Relaxed point defects in CdGe3O7 (C2)

Each is one defect in a periodic cell, named by the atoms that it adds and removes. Nearby atoms may have rearranged, and its site needn't be the most stable one. Unless it was free, the lattice is the bulk crystal's, which may come from another functional.

One interstitial Ge atom (Cd8Ge25O56, charge +3, atomic moments summing to 0.8 μB), loosely relaxed in r2SCAN:
89
Lattice="4.7494 0 9.3225 6.756 8.2578 0.1224 -6.756 8.2578 -0.1224" pbc="T T T"
Ge 0.045 2.861 0.05
Ge -3.425 6.828 -0.011
Ge 0.047 10.934 0.019
Cd -3.522 10.105 0.092
Cd -0.319 6.041 0.294
Ge 3.42 6.721 0.42
O 1.642 7.011 0.652
O -1.678 2.895 0.805
O -1.666 10.968 0.809
O -5.069 6.934 0.873
O -2.557 5.591 1.079
O -2.877 8.275 1.129
O 0.929 1.654 1.207
O 0.456 4.249 1.245
O 0.349 12.453 1.166
O 0.806 9.811 1.28
O 3.595 8.35 1.392
O 4.23 5.582 1.495
Ge 0.956 0.044 1.841
Ge 1.15 8.225 1.903
Ge -2.255 12.203 1.91
Ge 4.393 12.328 2.066
O -0.436 7.402 2.259
O 6.154 7.523 2.29
O 2.915 3.189 2.373
O 2.835 11.594 2.512
Ge -1.981 8.198 2.618
Ge 1.448 4.167 2.678
Ge 1.181 12.214 2.672
Ge 4.706 8.406 2.781
O 1.912 5.779 3.126
O 1.782 0.096 3.414
O -1.468 4.341 3.439
O 5.015 10.001 3.41
O 1.835 8.307 3.519
O -1.457 12.345 3.462
O 1.181 13.776 3.538
O -2.792 6.906 3.61
O -1.934 9.646 3.606
O 0.777 3.165 3.944
O 0.665 10.981 3.863
O 4.13 7.364 4.102
Ge 2.227 15.041 4.214
Cd 2.584 10.105 4.448
Ge 2.401 6.787 4.534
Cd 2.329 1.849 4.648
Ge -0.994 10.951 4.603
Cd 5.698 5.983 4.688
Ge 5.792 11.162 4.678
Cd -1.27 6.068 4.899
O 0.772 6.681 5.404
O 3.345 5.479 5.543
O 4.114 11.096 5.516
O 7.631 7.069 5.709
O 6.677 9.836 5.656
O 4.126 2.633 5.773
O 6.143 4.191 5.932
O -0.495 9.588 5.924
O 2.395 8.394 6.022
O 6.09 12.478 6.04
O 3.069 13.922 5.997
O 3.051 0.112 6.06
Ge 0.454 8.045 6.512
Ge 6.55 8.395 6.569
Ge -2.186 9.087 6.647
Ge 3.474 4.136 6.652
Ge 3.422 12.223 6.672
O -1.329 7.47 6.83
O 5.079 7.465 6.776
O 1.836 11.439 6.82
O 1.903 3.346 6.986
Ge 8.93 6.99 7.133
Ge 0.378 12.371 7.253
Ge 3.559 8.244 7.383
Ge 7.071 12.338 7.487
O 7.704 8.281 7.902
O 0.423 5.646 8.148
O 7.757 5.667 8.063
O 4.092 9.723 8.106
O 4.343 4.303 8.154
O 0.832 8.302 8.2
O 4.246 12.41 8.19
O 4.108 1.499 8.319
O 2.939 6.885 8.327
O 6.487 3.033 8.582
O 6.502 11.036 8.551
O 9.703 7.063 8.75
Cd 8.465 9.995 9.047
Cd 4.897 14.353 9.021

O in place of one Cd atom (Cd7Ge24O57, charge -2), loosely relaxed in r2SCAN:
88
Lattice="4.7494 0 9.3225 6.756 8.2578 0.1224 -6.756 8.2578 -0.1224" pbc="T T T"
Ge 0.059 2.864 0.045
Ge -3.549 6.762 0.022
Ge 0.014 10.922 0.005
Ge 3.351 6.858 0.066
Cd -0.105 14.215 0.071
Cd 3.157 10.125 0.313
O -1.757 3.006 0.521
O -5.206 7.115 0.756
O -1.635 11.019 0.904
O 1.762 6.789 0.976
O -2.872 8.291 1.035
O 4.371 5.602 1.123
O 0.876 9.627 1.115
O 0.516 12.357 1.156
O 0.148 4.313 1.3
O 3.855 8.326 1.304
O 0.604 1.655 1.364
O -2.893 5.687 1.391
Ge -2.196 4.143 1.819
Ge -2.318 12.347 1.879
Ge 0.981 0.091 1.999
Ge 1.063 8.067 1.959
O 2.823 3.435 2.336
O 2.987 11.456 2.29
O -0.528 7.476 2.499
O 6.266 7.451 2.587
Ge -2.114 8.27 2.619
Ge 1.428 12.224 2.645
Ge 1.255 4.227 2.652
Ge 4.696 8.261 2.829
O -4.708 8.338 3.275
O -1.447 12.468 3.402
O 1.574 13.794 3.386
O -1.55 4.188 3.456
O 1.905 8.332 3.519
O -1.977 9.811 3.476
O 1.453 5.707 3.569
O 4.984 9.795 3.592
O 0.662 11.031 3.706
O 0.701 3.006 3.814
O 4.011 6.969 3.809
O -2.678 7.11 3.866
Cd 2.462 1.968 4.538
Cd -0.893 6.019 4.492
Ge 2.394 14.946 4.505
Ge -1.011 11.019 4.597
Ge 2.388 6.876 4.709
Cd 5.706 6.036 4.813
Ge 5.784 11.009 4.753
Cd 2.218 10.085 4.899
O 7.587 6.955 5.465
O 4.1 2.906 5.606
O 0.738 6.938 5.6
O 4.07 11.051 5.597
O 3.36 5.611 5.701
O -0.108 9.753 5.72
O 6.83 9.884 5.831
O 3.212 13.843 5.755
O 6.345 4.182 5.856
O 6.153 12.488 5.944
O 2.872 8.253 5.983
O 9.257 8.593 6.228
O 5.533 7.647 6.563
Ge -0.034 8.21 6.567
Ge 7.239 8.333 6.567
Ge 3.368 12.334 6.628
Ge 3.506 4.2 6.722
O -1.658 7.501 6.656
O 1.79 11.545 6.97
O 1.929 3.481 7.107
Ge 4.047 8.171 7.309
Ge 3.671 0.13 7.411
Ge 6.912 4.166 7.534
Ge 7.033 12.365 7.455
O 4.714 4.247 8.003
O 4.344 1.547 8.146
O 7.56 5.691 8.069
O 0.795 8.26 8.101
O 2.573 6.241 8.217
O 3.926 9.715 8.168
O 4.205 12.409 8.167
O 0.156 5.572 8.28
O 7.559 8.341 8.304
O 6.371 11.019 8.406
O 3.796 6.95 8.597
O 9.827 7.142 8.63
O 6.608 2.99 8.838
Cd 1.683 10.064 8.895

O in place of one Cd atom (Cd7Ge24O57, charge -1, atomic moments summing to 0.9 μB), loosely relaxed in r2SCAN:
88
Lattice="4.7494 0 9.3225 6.756 8.2578 0.1224 -6.756 8.2578 -0.1224" pbc="T T T"
Ge 0.042 2.88 0.03
Ge 0.024 10.952 0.014
Ge -3.627 6.773 0.103
Ge 3.333 6.855 0.069
Cd -0.165 14.22 0.1
Cd 3.164 10.117 0.293
O -1.76 2.975 0.555
O -5.27 7.116 0.769
O 1.728 6.78 0.949
O -1.641 11.024 0.883
O 4.349 5.6 1.137
O -2.931 8.279 1.077
O 0.863 9.634 1.109
O 0.511 12.373 1.16
O 0.625 1.652 1.33
O 0.14 4.309 1.296
O -2.847 5.668 1.337
O 3.803 8.317 1.324
Ge -2.202 4.116 1.837
Ge 1.061 8.067 1.942
Ge -2.329 12.338 1.883
Ge 0.945 0.107 2.025
O 2.816 3.407 2.324
O 2.979 11.451 2.304
O -0.53 7.448 2.46
Ge 1.247 4.196 2.645
O 6.234 7.456 2.595
Ge -2.094 8.261 2.627
Ge 1.421 12.22 2.643
Ge 4.658 8.254 2.836
O -4.735 8.319 3.291
O -1.447 12.451 3.4
O 1.581 13.799 3.357
O -1.553 4.178 3.468
O 1.895 8.303 3.51
O -1.947 9.803 3.457
O 1.447 5.665 3.577
O 4.949 9.779 3.617
O 0.668 11.033 3.715
O 0.687 2.961 3.796
O 4.008 6.949 3.829
O -2.674 7.103 3.863
Cd 2.46 1.947 4.516
Cd -0.891 6.012 4.498
Ge 2.405 14.917 4.495
Ge -0.995 10.997 4.592
Ge 2.378 6.838 4.693
Cd 5.739 6.022 4.774
Cd 2.254 10.088 4.836
Ge 5.787 10.997 4.758
O 7.613 6.91 5.481
O 4.106 2.86 5.577
O 0.746 6.93 5.604
O 4.091 11.022 5.627
O -0.086 9.74 5.726
O 3.241 13.821 5.737
O 3.333 5.616 5.752
O 6.797 9.846 5.841
O 6.304 4.169 5.872
O 6.177 12.481 5.944
O 2.875 8.268 5.96
O 9.257 8.599 6.24
O 5.578 7.576 6.591
Ge -0.019 8.201 6.575
Ge 7.301 8.313 6.56
Ge 3.386 12.327 6.632
Ge 3.531 4.145 6.678
O -1.643 7.499 6.704
O 1.808 11.538 6.964
O 1.944 3.473 7.119
Ge 4.146 8.339 7.157
Ge 3.677 0.137 7.423
Ge 6.961 4.164 7.514
Ge 7.056 12.369 7.455
O 4.642 4.292 8.031
O 4.309 1.589 8.12
O 7.569 5.691 8.066
O 0.858 8.212 8.1
O 3.93 9.76 8.152
O 4.227 12.429 8.166
O 0.247 5.587 8.277
O 2.69 6.466 8.267
O 7.549 8.335 8.307
O 6.38 11.041 8.418
O 3.699 7.247 8.649
O 9.81 7.163 8.642
O 6.584 2.989 8.795
Cd 1.642 10.06 8.932

O in place of one Cd atom (Cd7Ge24O57, charge +1, atomic moments summing to 0.9 μB), loosely relaxed in r2SCAN:
88
Lattice="4.7494 0 9.3225 6.756 8.2578 0.1224 -6.756 8.2578 -0.1224" pbc="T T T"
Ge -3.504 6.805 0.027
Ge -0.026 10.932 0.012
Cd -0.089 14.212 0.013
Ge 0.029 2.705 0.167
Cd 3.127 10.153 0.325
O -1.756 2.908 0.663
O -5.173 7.047 0.719
O 1.793 6.776 0.94
O -1.662 11.05 0.885
O 4.379 5.637 1.125
O -2.974 8.31 1.121
O 0.881 9.675 1.103
O 0.817 1.495 1.239
O -2.737 5.671 1.209
O 0.49 12.402 1.186
O 0.201 4.211 1.265
O 3.8 8.319 1.301
Ge -2.236 4.135 1.862
Ge 0.986 8.088 1.87
Ge -2.296 12.375 1.892
Ge 1.058 16.482 2.043
O 2.847 3.415 2.267
O -0.581 7.407 2.27
O 2.916 11.56 2.354
Ge 1.28 4.165 2.644
O 6.269 7.429 2.555
Ge -2.087 8.276 2.651
Ge 1.356 12.388 2.713
Ge 4.711 8.236 2.794
O -4.757 8.348 3.379
O 1.85 8.319 3.398
O -1.419 12.477 3.408
O -1.532 4.18 3.463
O 1.452 5.694 3.466
O -1.847 9.802 3.479
O 1.572 13.94 3.483
O 4.897 9.792 3.574
O 0.682 2.923 3.769
O 4.006 6.982 3.811
O -2.68 7.053 3.796
O 0.721 11.162 3.843
Cd 2.558 10.148 4.424
Cd -1.002 6 4.585
Ge 2.313 6.915 4.59
Ge -0.976 11.004 4.624
Cd 2.322 1.902 4.734
Cd 5.771 6.045 4.718
Ge 5.787 11.003 4.749
Ge 2.422 15.106 4.703
O 4.058 2.941 5.539
O 0.677 6.992 5.467
O 7.519 6.974 5.62
O 3.144 5.732 5.74
O 4.131 11.012 5.651
O 2.751 8.375 5.818
O -0.195 9.814 5.837
O 6.753 9.781 5.812
O 3.271 13.849 5.804
O 6.204 12.465 5.929
O 6.149 4.232 5.968
O 9.568 8.372 6.071
Ge 3.372 4.226 6.528
Ge 0.111 8.256 6.56
Ge 3.4 12.311 6.625
Ge 6.895 8.259 6.676
O 5.273 7.507 6.765
O 1.902 3.381 7.031
O -1.447 7.508 6.992
O 1.831 11.532 6.991
Ge 3.745 8.226 7.25
Ge 3.796 0.144 7.4
Ge 7.073 4.17 7.457
Ge 7.047 12.347 7.454
O 4.334 4.662 8.038
O 1.124 8.215 8.032
O 4.119 1.736 8.071
O 7.527 5.725 8.103
O 0.45 5.603 8.183
O 4.236 12.392 8.164
O 3.093 6.74 8.281
O 7.58 8.358 8.284
O 3.818 9.622 8.282
O 6.349 11.031 8.416
O 9.869 7.214 8.646
O 6.414 3.045 8.663
O 4.115 5.912 8.805
Cd 1.432 10.124 9.148
Ge 8.185 6.885 9.364

O in place of one Ge atom (Cd8Ge23O57, charge +2), loosely relaxed in r2SCAN:
88
Lattice="4.7494 0 9.3225 6.756 8.2578 0.1224 -6.756 8.2578 -0.1224" pbc="T T T"
Ge -0.055 2.786 0.058
Ge 3.647 6.98 0.147
Cd -3.617 10.102 0.231
Cd -0.176 6.139 0.343
O -1.753 11.171 0.656
O -5.028 7.11 0.755
O -1.704 2.798 0.916
O -2.517 5.632 1.086
O -2.816 8.299 1.12
O 0.834 1.545 1.168
O 4.502 5.731 1.209
O 0.325 12.415 1.197
O 0.353 4.218 1.269
O 3.696 8.352 1.335
O 1 9.452 1.711
Ge -2.239 12.409 1.848
Ge 1.034 0.02 2.011
Ge 4.373 12.352 2.044
O 1.215 8.307 2.191
O 2.91 3.391 2.265
O -0.486 7.192 2.328
O 2.789 11.56 2.276
O 6.229 7.498 2.489
Ge -1.912 8.228 2.62
Ge 1.336 4.093 2.709
Ge 1.291 12.453 2.684
Ge 4.676 8.268 2.813
O -1.501 9.827 3.2
O 1.671 14.037 3.304
O -4.807 8.427 3.365
O -1.449 12.476 3.405
O 1.536 5.63 3.51
O 1.63 8.367 3.506
O 5.145 12.436 3.615
O 0.592 2.849 3.725
O 4.772 9.775 3.676
O 3.905 7.008 3.786
O -2.649 7.212 3.861
O 0.748 11.353 3.956
Cd -0.967 6.017 4.522
Cd 2.484 10.185 4.515
Ge -0.998 10.968 4.538
Ge 2.366 15.184 4.599
Cd 5.593 6.032 4.812
Ge 2.368 6.706 4.758
Ge 5.726 11.008 4.778
Cd 2.129 1.912 4.879
O 4.04 2.709 5.49
O 7.43 6.948 5.535
O 0.73 6.908 5.554
O -0.122 9.801 5.731
O 4.094 11.061 5.69
O 3.217 13.939 5.691
O 3.316 5.529 5.776
O 2.753 8.336 5.819
O 6.672 9.77 5.891
O 6.24 12.467 5.918
O 5.933 4.153 5.958
O 9.427 8.333 6.073
Ge 0.147 8.281 6.545
Ge 3.337 12.436 6.512
Ge 3.557 4.009 6.637
Ge 6.832 8.188 6.675
O 5.211 7.468 6.838
O -1.446 7.522 6.872
O 1.821 11.605 6.914
O 1.902 3.333 7.014
Ge 3.774 0.075 7.301
Ge 3.682 8.25 7.327
Ge 6.955 3.965 7.351
Ge 7.091 12.395 7.446
O 7.162 5.693 7.893
O 4.253 12.604 8.009
O 1.003 8.387 8.07
O 3.834 1.575 8.197
O 4.276 4.24 8.217
O 0.455 5.655 8.187
O 7.579 8.268 8.282
O 4.134 9.637 8.306
O 3.052 6.949 8.365
O 9.914 7.07 8.531
O 6.373 2.856 8.555
O 6.38 11.156 8.562
Ge 4.599 11.189 9.088
Cd 8.227 10.155 9.216
O 6.894 5.902 9.341
Ge 1.401 6.894 9.258
Cd 4.899 14.319 9.253

O in place of one Ge atom (Cd8Ge23O57, charge -2), loosely relaxed in r2SCAN:
88
Lattice="4.7494 0 9.3225 6.756 8.2578 0.1224 -6.756 8.2578 -0.1224" pbc="T T T"
Cd -3.507 10.103 0.004
Ge 3.534 6.915 0.105
Cd 0.07 6.28 0.289
Cd 2.675 9.938 0.631
O -1.81 11.237 0.636
O -1.796 2.783 0.707
O -5.098 7.089 0.72
O 0.476 9.697 0.86
O 0.819 1.525 1.111
O -2.805 5.56 1.094
O -2.953 8.308 1.146
O 4.426 5.708 1.211
O 4.163 8.355 1.168
O 0.391 12.511 1.189
O 0.306 4.245 1.253
O 2.018 6.871 1.313
Ge -2.346 4.044 1.807
Ge -2.306 12.394 1.844
Ge 1.015 0.026 2.003
O 1.7 8.077 2.028
O 2.856 3.357 2.256
O -0.575 7.044 2.309
O 2.826 11.516 2.36
Ge -1.871 8.168 2.55
O 6.271 7.467 2.603
Ge 1.291 4.061 2.694
Ge 1.302 12.404 2.666
Ge 4.605 8.145 2.862
O 2.437 8.178 3.278
O -1.715 9.743 3.327
O -1.564 4.134 3.372
O -1.442 12.418 3.367
O 1.863 0.126 3.533
O 1.536 13.916 3.549
O 0.568 2.761 3.665
O 1.6 5.423 3.736
O 4.796 9.703 3.657
O -2.702 7.116 3.761
O 0.696 11.21 3.845
O 4.182 6.759 3.923
Cd -0.903 5.993 4.371
Cd 6.087 5.967 4.524
Ge -1.027 10.941 4.525
Cd 2.324 10.074 4.643
Ge 2.481 6.719 4.722
Ge 5.678 10.971 4.709
Ge 2.433 15.202 4.683
Cd 2.159 1.938 4.86
O 0.732 7.117 5.313
O 4.051 2.854 5.429
O 4.005 11.156 5.514
O -0.136 9.814 5.73
O 7.533 6.956 5.774
O 2.912 8.277 5.766
O 6.595 9.721 5.843
O 6.241 12.446 5.839
O 3.298 13.968 5.762
O 5.975 4.275 6.013
O 3.164 5.691 6.039
O 9.565 8.401 6.016
Ge 0.058 8.248 6.497
Ge 3.583 4.101 6.623
Ge 3.363 12.431 6.56
O 1.95 3.338 6.839
Ge 6.804 8.244 6.781
O 1.741 11.782 6.845
O -1.484 7.462 6.871
Ge 0.394 4.103 7.243
O 5.252 7.51 7.224
Ge 3.732 0.047 7.366
Ge 3.628 8.245 7.384
Ge 6.959 4.25 7.487
O 3.636 9.898 7.927
O 4.107 1.607 8.011
O 0.494 5.686 8.035
O 0.991 8.332 7.984
O 4.271 12.487 8.051
O 4.292 4.301 8.215
O 7.694 8.369 8.296
O 6.409 11.17 8.421
O 7.178 5.702 8.474
O 3.058 6.998 8.519
O 9.851 6.96 8.453
O 6.401 2.962 8.564
Ge 4.618 10.97 9.166
Cd 4.854 14.255 9.189
Ge 4.679 2.782 9.319
Ge 1.353 6.863 9.255

O in place of one Ge atom (Cd8Ge23O57, charge -4), loosely relaxed in r2SCAN:
88
Lattice="4.7494 0 9.3225 6.756 8.2578 0.1224 -6.756 8.2578 -0.1224" pbc="T T T"
Ge -3.316 6.901 0.021
O -2.258 3.725 0.111
Ge 3.403 6.687 0.089
Cd 3.448 10.018 0.126
Cd -0.012 14.281 0.087
Cd -3.82 10.22 0.173
O -5.053 7.1 0.69
O -1.74 11.093 0.769
O 0.895 9.559 0.962
O 1.763 6.785 1.052
O -2.9 8.416 1.159
O 0.519 12.408 1.16
O 4.426 5.693 1.284
O 3.837 8.225 1.305
O 1.025 1.597 1.356
O -0.117 4.535 1.545
O -2.685 5.956 1.492
Ge -2.043 4.353 1.854
Ge -5.664 8.285 1.894
Ge -2.346 12.353 1.853
Ge 1.103 8.169 2.01
O 2.68 3.633 2.112
O 3.135 11.587 2.196
O 6.305 7.409 2.419
O -0.472 7.518 2.507
Ge 1.541 12.28 2.605
Ge -2.104 8.209 2.699
Ge 1.119 4.232 2.762
Ge 4.727 8.147 2.829
O -2.071 9.868 3.326
O 0.695 10.891 3.335
O -4.776 8.231 3.422
O -1.534 12.434 3.397
O 2.027 8.319 3.501
O 5.059 9.749 3.473
O 1.702 13.798 3.458
O -1.577 4.219 3.578
O 1.401 5.666 3.75
O 0.682 2.917 3.867
O 4.057 6.921 3.92
O -2.617 7.09 3.977
Ge -0.958 10.93 4.403
Cd -0.859 6.08 4.747
Ge 5.724 10.964 4.741
Ge 2.369 15.016 4.705
Cd 2.387 1.865 4.778
Ge 2.34 6.891 4.836
Cd 2.127 10.16 4.838
Cd 5.503 5.788 5.103
O -0.167 9.463 5.198
O 0.091 12.183 5.332
O 4.051 11.005 5.541
O 4.212 2.82 5.617
O 7.377 6.832 5.599
O 0.726 7.146 5.753
O 6.642 9.689 5.838
O 3.194 5.612 5.9
O 2.959 8.363 5.872
O 3.209 13.812 5.851
O 6.11 12.435 6.039
O 9.393 8.226 6.065
O 1.878 3.35 6.684
Ge 6.817 8.154 6.668
Ge 3.458 12.276 6.655
Ge 3.562 4.054 6.772
Ge 0.007 8.632 6.766
O 1.931 11.444 6.997
O 5.216 7.469 7.068
O -1.501 7.719 7.111
Ge 0.19 12.101 7.127
O 5.276 4.698 7.168
Ge 3.619 8.238 7.494
Ge 7.163 12.355 7.467
Ge 10.309 8.268 7.583
O -0.316 10.434 7.658
O 1.228 8.361 8.067
O 4.014 9.817 8.103
O 0.622 5.598 8.228
O 4.343 12.446 8.161
O 3.368 1.484 8.27
O 7.55 8.1 8.267
O 7.401 5.152 8.509
O 9.764 6.825 8.497
O 6.504 11.073 8.509
O 3.631 4.071 8.618
O 3.187 6.949 8.64
Cd 5.075 5.822 9.05
Ge 4.782 10.956 9.313

O in place of one Ge atom (Cd8Ge23O57, charge +1, atomic moments summing to 0.9 μB), loosely relaxed in r2SCAN:
88
Lattice="4.7494 0 9.3225 6.756 8.2578 0.1224 -6.756 8.2578 -0.1224" pbc="T T T"
Ge -0.064 2.8 0.041
Ge 3.656 6.989 0.139
Cd -3.583 10.1 0.21
Cd -0.182 6.206 0.446
O -1.728 11.15 0.708
O -5.032 7.092 0.763
O -1.711 2.823 0.899
O -2.587 5.589 1.03
O -2.842 8.289 1.135
O 0.823 1.558 1.17
O 4.504 5.707 1.177
O 0.367 12.416 1.172
O 0.349 4.227 1.262
O 3.835 8.368 1.296
O 1.247 9.4 1.608
Ge -5.712 8.286 1.875
Ge -2.254 12.408 1.859
Ge 4.371 12.366 2.047
O 1.475 8.255 2.09
O 2.898 3.385 2.235
O 2.8 11.578 2.337
O -0.559 7.131 2.396
O 6.259 7.475 2.455
Ge -1.935 8.173 2.645
Ge 1.334 4.097 2.698
Ge 1.262 12.423 2.699
Ge 4.731 8.265 2.815
O -1.728 9.796 3.304
O -4.839 8.421 3.373
O -1.448 12.471 3.403
O 1.545 14.003 3.371
O -1.591 4.182 3.481
O 1.583 5.622 3.492
O 1.722 8.327 3.53
O 0.617 2.868 3.748
O 4.832 9.779 3.663
O 3.977 6.99 3.772
O -2.724 7.119 3.86
O 0.701 11.23 3.876
Cd -0.89 6.043 4.43
Cd 2.49 10.16 4.479
Ge -1.027 10.946 4.547
Ge 2.327 15.164 4.614
Ge 2.368 6.804 4.682
Cd 2.207 1.917 4.821
Cd 5.605 6.02 4.837
Ge 5.735 11.021 4.778
O 4.032 2.794 5.535
O 7.404 6.99 5.544
O 0.748 6.907 5.564
O 4.082 11.072 5.656
O 3.289 5.598 5.768
O 2.79 8.352 5.818
O -0.172 9.799 5.765
O 3.091 13.924 5.761
O 6.043 4.149 5.907
O 6.67 9.806 5.906
O 6.213 12.496 5.908
O 9.41 8.356 6.077
Ge 0.129 8.263 6.538
Ge 3.318 12.411 6.526
Ge 3.497 4.091 6.654
Ge 6.836 8.229 6.688
O -1.466 7.51 6.855
O 5.233 7.481 6.893
O 1.882 3.368 7.038
O 1.829 11.547 6.974
Ge 0.211 12.212 7.236
Ge 3.766 0.083 7.295
Ge 3.685 8.236 7.338
Ge 7.063 12.415 7.435
O 7.159 5.691 7.898
O 4.232 12.592 8.023
O 0.975 8.38 8.073
O 3.831 1.572 8.207
O 4.304 4.275 8.2
O 0.419 5.68 8.16
O 7.581 8.292 8.296
O 4.08 9.66 8.288
O 3.054 6.951 8.389
O 9.905 7.051 8.495
O 6.364 11.157 8.541
O 6.372 2.852 8.563
Ge 4.6 11.184 9.109
Cd 4.88 14.324 9.249
O 6.887 5.935 9.337
Ge 1.385 6.896 9.254
Cd 8.169 10.171 9.281

O in place of one Ge atom (Cd8Ge23O57, charge -1, atomic moments summing to 0.9 μB), loosely relaxed in r2SCAN:
88
Lattice="4.7494 0 9.3225 6.756 8.2578 0.1224 -6.756 8.2578 -0.1224" pbc="T T T"
Ge -0.086 2.759 0
Cd -3.518 10.117 0.015
Ge 3.515 6.898 0.093
Cd 0.074 6.176 0.174
Cd 2.757 9.995 0.619
O -1.794 11.229 0.639
O -1.811 2.774 0.731
O -5.059 7.083 0.721
O 0.813 1.51 1.109
O -2.668 5.623 1.121
O -2.918 8.322 1.127
O 0.573 9.91 1.09
O 4.405 5.71 1.199
O 4.088 8.336 1.183
O 0.364 12.572 1.196
O 0.272 4.218 1.266
O 1.959 6.801 1.323
Ge -2.316 4.067 1.822
Ge -2.307 12.398 1.837
Ge -5.701 8.278 1.879
O 1.508 7.95 2.05
O 2.848 3.364 2.229
O -0.551 7.073 2.259
O 2.832 11.584 2.355
O 6.295 7.472 2.59
Ge -1.884 8.197 2.553
Ge 1.28 4.042 2.697
Ge 1.299 12.445 2.661
Ge 4.657 8.158 2.834
O 2.25 8.16 3.25
O -1.638 9.767 3.28
O -1.557 4.139 3.4
O -1.474 12.437 3.379
O 1.908 0.139 3.525
O 1.536 13.974 3.513
O 4.747 9.713 3.643
O 0.557 2.737 3.665
O 1.555 5.417 3.736
O -2.661 7.129 3.76
O 4.135 6.807 3.875
O 0.709 11.303 3.895
Cd -0.939 5.975 4.459
Cd 6.04 5.982 4.545
Ge -1.018 10.955 4.518
Cd 2.334 10.09 4.584
Ge 2.457 6.707 4.715
Ge 5.673 10.963 4.72
Ge 2.439 15.196 4.667
Cd 2.127 1.934 4.9
O 0.721 7.087 5.343
O 4.062 2.808 5.425
O 4.008 11.122 5.544
O 2.884 8.29 5.745
O -0.118 9.811 5.704
O 3.327 13.945 5.721
O 7.542 6.942 5.763
O 6.585 9.699 5.838
O 6.24 12.425 5.863
O 5.932 4.283 6.038
O 3.21 5.679 5.991
O 9.576 8.381 6.006
Ge 0.075 8.264 6.501
Ge 3.618 4.089 6.594
Ge 3.372 12.425 6.562
O 1.965 3.344 6.819
Ge 6.795 8.218 6.771
O -1.465 7.468 6.894
O 1.749 11.779 6.868
O 5.239 7.459 7.143
Ge 0.413 4.092 7.251
Ge 3.636 8.236 7.348
Ge 3.738 0.038 7.358
Ge 6.957 4.233 7.486
O 4.063 1.595 8.027
O 1.019 8.343 7.981
O 3.768 9.838 8.013
O 0.52 5.656 8.076
O 4.281 12.496 8.052
O 4.257 4.271 8.219
O 7.619 8.345 8.327
O 9.833 6.965 8.446
O 6.418 11.156 8.428
O 7.148 5.692 8.475
O 3.071 6.991 8.484
O 6.383 2.947 8.555
Ge 4.65 11.014 9.199
Cd 4.878 14.287 9.155
Ge 1.386 6.863 9.251

O in place of one Ge atom (Cd8Ge23O57, charge -3, atomic moments summing to 0.9 μB), loosely relaxed in r2SCAN:
88
Lattice="4.7494 0 9.3225 6.756 8.2578 0.1224 -6.756 8.2578 -0.1224" pbc="T T T"
O -2.206 3.732 0.048
Ge -3.327 6.885 0.006
Ge 3.403 6.704 0.091
Cd -0.027 14.274 0.095
Cd 3.338 10.035 0.217
Cd -3.803 10.209 0.178
O -5.052 7.068 0.7
O -1.746 11.097 0.779
O 1.762 6.792 1.044
O 0.918 9.589 0.988
O -2.892 8.384 1.148
O 0.526 12.404 1.158
O 1.04 1.58 1.347
O 4.431 5.694 1.264
O 3.835 8.224 1.313
O -2.692 5.902 1.448
O -0.139 4.517 1.531
Ge -2.03 4.342 1.883
Ge -5.656 8.27 1.891
Ge -2.355 12.363 1.855
Ge 1.101 8.17 2.008
O 2.666 3.655 2.095
O 3.147 11.581 2.144
O 6.309 7.404 2.436
O -0.474 7.507 2.467
Ge 1.555 12.291 2.595
Ge -2.088 8.222 2.689
Ge 1.114 4.248 2.758
Ge 4.735 8.156 2.83
O -2.057 9.879 3.309
O -4.78 8.225 3.428
O 0.715 10.926 3.365
O -1.561 12.443 3.409
O 2.012 8.33 3.504
O 5.052 9.77 3.459
O 1.736 13.781 3.483
O -1.586 4.225 3.596
O 1.377 5.687 3.737
O 0.676 2.93 3.854
O 4.049 6.931 3.914
O -2.61 7.095 3.952
Ge -0.953 10.943 4.397
Cd 2.384 1.87 4.723
Ge 5.727 10.962 4.745
Ge 2.39 15.029 4.71
Cd -0.877 6.093 4.776
Ge 2.325 6.913 4.818
Cd 2.143 10.163 4.848
Cd 5.524 5.835 5.085
O -0.157 9.487 5.201
O 0.026 12.23 5.352
O 4.213 2.78 5.621
O 7.415 6.838 5.632
O 4.061 11.001 5.556
O 0.718 7.162 5.754
O 6.654 9.689 5.822
O 3.184 5.616 5.871
O 2.963 8.356 5.873
O 3.27 13.854 5.862
O 6.116 12.435 6.029
O 9.43 8.277 6.067
Ge 3.465 12.295 6.643
O 1.893 3.35 6.701
Ge 3.565 4.065 6.691
Ge 6.825 8.169 6.677
Ge 0.021 8.654 6.766
O 1.923 11.479 6.954
O 5.229 7.468 7.073
O -1.498 7.776 7.145
Ge 0.187 12.119 7.137
O 5.221 4.702 7.208
Ge 3.617 8.212 7.495
Ge 7.156 12.349 7.456
Ge 10.312 8.281 7.589
O -0.311 10.454 7.669
O 1.235 8.359 8.069
O 3.982 9.781 8.146
O 0.62 5.584 8.219
O 4.33 12.44 8.163
O 7.572 8.137 8.272
O 3.317 1.444 8.425
O 7.377 5.181 8.493
O 9.764 6.845 8.495
O 6.482 11.065 8.485
O 3.701 3.703 8.623
O 3.17 6.872 8.593
Cd 5.065 5.81 9.071
Ge 4.763 10.956 9.313
